Relaxed structures: Pnma Co2Si(101) on F-43m CuI(111)A

4 cells of Co2Si(101) on 8 of CuI(111)A, with [10-1] along [10-1]; the film is strained by +0.2% and −0.1% in the plane and +0.1% along its normal. The learned potential PET-MAD placed the film on the substrate, for up to three pairs of terminations. DFT then relaxed up to 6 Å on each side of the interface, with the rest of the substrate held and the rest of the film rigid, and the same atoms of each slab alone.

The interface (96 Co, 56 Cu, 56 I and 48 Si atoms), relaxed in r2SCAN+rVV10:
256
Lattice="8.4643 0 0 0 14.6605 0 0 0 48" pbc="T T F"
I 0.008 2.386 6.746
I 4.24 9.716 6.746
I 4.242 2.436 6.788
I 2.171 6.13 6.76
I 6.308 6.129 6.757
I 0.009 9.766 6.788
I 2.076 13.46 6.757
I 6.403 13.461 6.76
Cu 4.243 0.012 7.658
Cu 2.15 3.647 7.661
Cu 6.337 3.645 7.664
Cu 0.01 4.877 7.727
Cu 0.011 7.342 7.658
Cu 2.105 10.975 7.664
Cu 6.382 10.978 7.661
Cu 4.242 12.207 7.727
Cu 0.01 0.001 7.788
Cu 4.242 7.331 7.788
I 4.23 0.011 10.298
I 8.463 0.001 10.343
I 2.123 3.66 10.296
I 6.338 3.66 10.297
I 4.231 7.332 10.343
I 8.462 7.341 10.298
I 2.106 10.991 10.297
I 6.355 10.991 10.296
Cu 2.116 1.222 11.142
Cu 6.348 1.222 11.142
Cu 0 4.887 11.142
Cu 4.232 4.887 11.142
Cu 2.116 8.552 11.142
Cu 6.348 8.552 11.142
Cu 0 12.217 11.142
Cu 4.232 12.217 11.142
I 2.116 1.222 13.733
I 6.348 1.222 13.733
I 0 4.887 13.733
I 4.232 4.887 13.733
I 2.116 8.552 13.733
I 6.348 8.552 13.733
I 0 12.217 13.733
I 4.232 12.217 13.733
Cu 0 2.443 14.597
Cu 4.232 2.443 14.597
Cu 2.116 6.109 14.597
Cu 6.348 6.109 14.597
Cu 0 9.774 14.597
Cu 4.232 9.774 14.597
Cu 2.116 13.439 14.597
Cu 6.348 13.439 14.597
I 0 2.443 17.189
I 4.232 2.443 17.189
I 2.116 6.109 17.189
I 6.348 6.109 17.189
I 0 9.774 17.189
I 4.232 9.774 17.189
I 2.116 13.439 17.189
I 6.348 13.439 17.189
Cu 0 0 18.053
Cu 4.232 0 18.053
Cu 2.116 3.665 18.053
Cu 6.348 3.665 18.053
Cu 0 7.33 18.053
Cu 4.232 7.33 18.053
Cu 2.116 10.995 18.053
Cu 6.348 10.995 18.053
I 0 0 20.645
I 4.232 0 20.645
I 2.116 3.665 20.645
I 6.348 3.665 20.645
I 0 7.33 20.645
I 4.232 7.33 20.645
I 2.116 10.995 20.645
I 6.348 10.995 20.645
Cu 2.116 1.222 21.508
Cu 6.348 1.222 21.508
Cu 0 4.887 21.508
Cu 4.232 4.887 21.508
Cu 2.116 8.552 21.508
Cu 6.348 8.552 21.508
Cu 0 12.217 21.508
Cu 4.232 12.217 21.508
I 4.27 4.9 24.044
I 4.219 12.221 24.037
I 2.1 1.247 24.097
I 6.487 1.218 24.103
I 0.051 4.769 24.131
I 6.473 8.534 24.113
I 2.091 8.556 24.114
I 8.433 12.072 24.094
Cu 2.074 13.412 24.738
Cu 4.317 2.422 24.753
Cu 4.3 9.739 24.759
Cu 6.352 13.397 24.845
Cu 6.436 6.045 24.877
Cu 2.166 6.082 24.881
Cu 0.063 2.416 25.349
Cu 0.054 9.727 25.348
I 4.196 2.432 27.303
I 4.174 9.806 27.309
I 1.665 13.522 27.302
I 1.767 6.212 27.437
I 6.013 6.275 27.403
I 6.315 13.519 27.395
I 8.426 2.332 28.013
I 8.408 9.678 28.012
Cu 2.158 3.864 28.413
Cu 2.139 11.226 28.435
Cu 3.97 13.531 28.38
Cu 5.534 4.146 28.781
Cu 5.593 11.438 28.803
Cu 7.383 5.951 29.632
Co 2.258 5.934 30.046
Co 2.262 13.26 30.131
Si 3.586 0.45 30.217
Co 0.362 0.609 30.213
Co 0.406 3.983 30.225
Si 3.558 7.772 30.198
Co 0.378 7.943 30.208
Co 0.389 11.332 30.234
Si 3.604 4.155 30.263
Si 3.615 11.477 30.279
Co 2.312 2.303 30.358
Co 2.308 9.631 30.36
Co 4.942 2.306 30.538
Co 4.918 5.986 30.508
Co 4.934 9.621 30.541
Co 4.976 13.29 30.551
Si 6.643 0.473 30.865
Si 6.632 4.051 30.897
Si 6.619 7.87 30.856
Si 6.643 11.448 30.907
Si 0.485 5.966 31.49
Si 0.423 13.303 31.472
Si 0.412 2.286 31.673
Si 0.405 9.626 31.668
Co 2.112 0.431 31.962
Co 2.114 4.179 31.986
Co 2.111 7.757 31.963
Co 2.104 11.501 31.995
Co 6.602 5.965 32.244
Co 4.79 0.47 32.278
Co 6.589 2.277 32.304
Co 4.79 4.138 32.313
Co 4.787 7.8 32.28
Co 6.585 9.631 32.306
Co 4.789 11.455 32.327
Co 6.598 13.298 32.283
Si 3.435 2.301 32.42
Si 3.452 5.971 32.388
Si 3.429 9.626 32.424
Si 3.447 13.296 32.386
Co 8.238 0.431 32.778
Co 8.234 4.158 32.765
Co 8.235 7.765 32.766
Co 8.229 11.493 32.772
Co 1.469 5.967 33.625
Co 1.462 13.298 33.616
Co 1.485 2.302 33.66
Co 1.48 9.633 33.66
Si 6.292 0.465 34.012
Si 6.3 4.133 34.013
Si 6.292 7.793 34.001
Si 6.298 11.46 34.027
Co 4.952 5.963 34.142
Co 4.949 13.294 34.149
Co 3.135 0.461 34.161
Co 4.945 2.297 34.155
Co 3.134 4.136 34.172
Co 3.134 7.794 34.162
Co 4.944 9.624 34.158
Co 3.13 11.468 34.174
Co 7.593 2.298 34.487
Co 7.585 5.965 34.481
Co 7.593 9.624 34.487
Co 7.588 13.295 34.49
Si 0.847 0.463 34.814
Si 0.84 4.137 34.811
Si 0.842 7.794 34.81
Si 0.842 11.469 34.812
Si 3.122 2.3 35.558
Si 3.122 5.965 35.558
Si 3.122 9.63 35.558
Si 3.122 13.295 35.558
Co 4.853 0.461 35.895
Co 4.853 4.126 35.895
Co 4.853 7.791 35.895
Co 4.853 11.456 35.895
Co 7.483 0.467 36.226
Co 0.837 2.301 36.203
Co 7.483 4.133 36.226
Co 0.837 5.966 36.203
Co 7.483 7.798 36.226
Co 0.837 9.631 36.203
Co 7.483 11.463 36.226
Co 0.837 13.296 36.203
Si 6.152 2.297 36.368
Si 6.152 5.962 36.368
Si 6.152 9.627 36.368
Si 6.152 13.293 36.368
Co 2.514 0.467 36.743
Co 2.514 4.132 36.743
Co 2.514 7.797 36.743
Co 2.514 11.462 36.743
Co 4.176 2.299 37.572
Co 4.176 5.964 37.572
Co 4.176 9.629 37.572
Co 4.176 13.295 37.572
Si 0.545 0.467 37.959
Si 0.545 4.133 37.959
Si 0.545 7.798 37.959
Si 0.545 11.463 37.959
Co 5.88 0.466 38.072
Co 7.692 2.3 38.088
Co 5.88 4.131 38.072
Co 7.692 5.965 38.088
Co 5.88 7.796 38.072
Co 7.692 9.63 38.088
Co 5.88 11.461 38.072
Co 7.692 13.295 38.088
Co 1.843 2.3 38.428
Co 1.843 5.965 38.428
Co 1.843 9.63 38.428
Co 1.843 13.296 38.428
Si 3.564 0.467 38.791
Si 3.564 4.132 38.791
Si 3.564 7.798 38.791
Si 3.564 11.463 38.791
Si 5.771 2.299 39.377
Si 5.771 5.965 39.377
Si 5.771 9.63 39.377
Si 5.771 13.295 39.377
Co 7.533 0.468 39.868
Co 7.533 4.133 39.868
Co 7.533 7.798 39.868
Co 7.533 11.463 39.868
Co 1.693 0.467 40.103
Co 3.556 2.3 40.131
Co 1.693 4.133 40.103
Co 3.556 5.965 40.131
Co 1.693 7.798 40.103
Co 3.556 9.63 40.131
Co 1.693 11.463 40.103
Co 3.556 13.295 40.131
Si 0.374 2.3 40.3
Si 0.374 5.966 40.3
Si 0.374 9.631 40.3
Si 0.374 13.296 40.3
Co 5.186 0.468 40.533
Co 5.186 4.133 40.533
Co 5.186 7.798 40.533
Co 5.186 11.463 40.533
Co 6.78 2.302 41.289
Co 6.78 5.967 41.289
Co 6.78 9.632 41.289
Co 6.78 13.297 41.289

The strained slab of Pnma Co2Si(101) alone (96 Co and 48 Si atoms), relaxed in r2SCAN+rVV10:
144
Lattice="8.4643 0 0 0 14.6605 0 0 0 25.6" pbc="T T F"
Si 3.607 0.457 7.196
Si 3.605 4.122 7.196
Si 3.606 7.787 7.196
Si 3.605 11.452 7.196
Co 0.452 0.457 7.35
Co 0.462 7.787 7.349
Co 2.32 2.289 7.359
Co 0.451 4.12 7.351
Co 2.318 5.955 7.359
Co 2.318 9.619 7.359
Co 0.452 11.454 7.351
Co 2.319 13.285 7.359
Co 4.951 2.29 7.589
Co 4.95 5.954 7.589
Co 4.95 9.62 7.589
Co 4.951 13.284 7.589
Si 6.661 0.456 7.897
Si 6.661 4.121 7.897
Si 6.665 7.787 7.897
Si 6.661 11.452 7.897
Si 0.433 2.289 8.654
Si 0.431 5.954 8.654
Si 0.431 9.62 8.654
Si 0.433 13.286 8.654
Co 2.153 0.457 9.042
Co 2.152 4.122 9.042
Co 2.153 7.787 9.044
Co 2.152 11.452 9.042
Co 4.821 0.456 9.338
Co 6.617 2.289 9.327
Co 4.822 4.122 9.339
Co 6.617 5.954 9.326
Co 4.822 7.787 9.338
Co 6.617 9.619 9.326
Co 4.822 11.452 9.339
Co 6.617 13.284 9.327
Si 3.476 2.289 9.458
Si 3.475 5.954 9.459
Si 3.475 9.619 9.459
Si 3.476 13.284 9.458
Co 8.254 7.787 9.849
Co 8.255 0.457 9.85
Co 8.255 4.121 9.85
Co 8.255 11.453 9.85
Co 1.506 2.29 10.695
Co 1.506 5.955 10.695
Co 1.506 9.621 10.695
Co 1.506 13.286 10.695
Si 6.315 0.456 11.059
Si 6.315 4.121 11.059
Si 6.316 7.786 11.059
Si 6.315 11.451 11.06
Co 3.171 0.457 11.222
Co 4.977 2.288 11.203
Co 3.171 4.122 11.222
Co 4.978 5.953 11.203
Co 3.171 7.787 11.223
Co 4.978 9.617 11.203
Co 3.171 11.453 11.222
Co 4.977 13.283 11.203
Co 7.614 2.29 11.543
Co 7.614 5.955 11.543
Co 7.614 9.62 11.543
Co 7.614 13.285 11.543
Si 0.878 0.458 11.87
Si 0.878 4.123 11.87
Si 0.878 7.788 11.869
Si 0.878 11.453 11.87
Si 3.157 2.29 12.613
Si 3.157 5.955 12.613
Si 3.157 9.621 12.613
Si 3.157 13.286 12.613
Co 4.888 0.451 12.95
Co 4.888 4.116 12.95
Co 4.888 7.782 12.95
Co 4.888 11.447 12.95
Co 7.518 0.458 13.281
Co 0.872 2.292 13.258
Co 7.518 4.123 13.281
Co 0.872 5.957 13.258
Co 7.518 7.788 13.281
Co 0.872 9.622 13.258
Co 7.518 11.453 13.281
Co 0.872 13.287 13.258
Si 6.187 2.288 13.423
Si 6.187 5.953 13.423
Si 6.187 9.618 13.423
Si 6.187 13.283 13.423
Co 2.549 0.457 13.798
Co 2.549 4.122 13.798
Co 2.549 7.788 13.798
Co 2.549 11.453 13.798
Co 4.211 2.29 14.627
Co 4.211 5.955 14.627
Co 4.211 9.62 14.627
Co 4.211 13.285 14.627
Si 0.58 0.458 15.014
Si 0.58 4.123 15.014
Si 0.58 7.788 15.014
Si 0.58 11.453 15.014
Co 5.915 0.457 15.127
Co 7.727 2.29 15.143
Co 5.915 4.122 15.127
Co 7.727 5.955 15.143
Co 5.915 7.787 15.127
Co 7.727 9.62 15.143
Co 5.915 11.452 15.127
Co 7.727 13.286 15.143
Co 1.878 2.291 15.483
Co 1.878 5.956 15.483
Co 1.878 9.621 15.483
Co 1.878 13.286 15.483
Si 3.599 0.458 15.846
Si 3.599 4.123 15.846
Si 3.599 7.788 15.846
Si 3.599 11.453 15.846
Si 5.806 2.29 16.432
Si 5.806 5.955 16.432
Si 5.806 9.62 16.432
Si 5.806 13.285 16.432
Co 7.568 0.459 16.924
Co 7.568 4.124 16.924
Co 7.568 7.789 16.924
Co 7.568 11.454 16.924
Co 1.728 0.458 17.158
Co 3.591 2.291 17.186
Co 1.728 4.123 17.158
Co 3.591 5.956 17.186
Co 1.728 7.788 17.158
Co 3.591 9.621 17.186
Co 1.728 11.453 17.158
Co 3.591 13.286 17.186
Si 0.409 2.291 17.355
Si 0.409 5.956 17.355
Si 0.409 9.621 17.355
Si 0.409 13.287 17.355
Co 5.221 0.458 17.588
Co 5.221 4.123 17.588
Co 5.221 7.788 17.588
Co 5.221 11.454 17.588
Co 6.815 2.292 18.344
Co 6.815 5.957 18.344
Co 6.815 9.622 18.344
Co 6.815 13.288 18.344
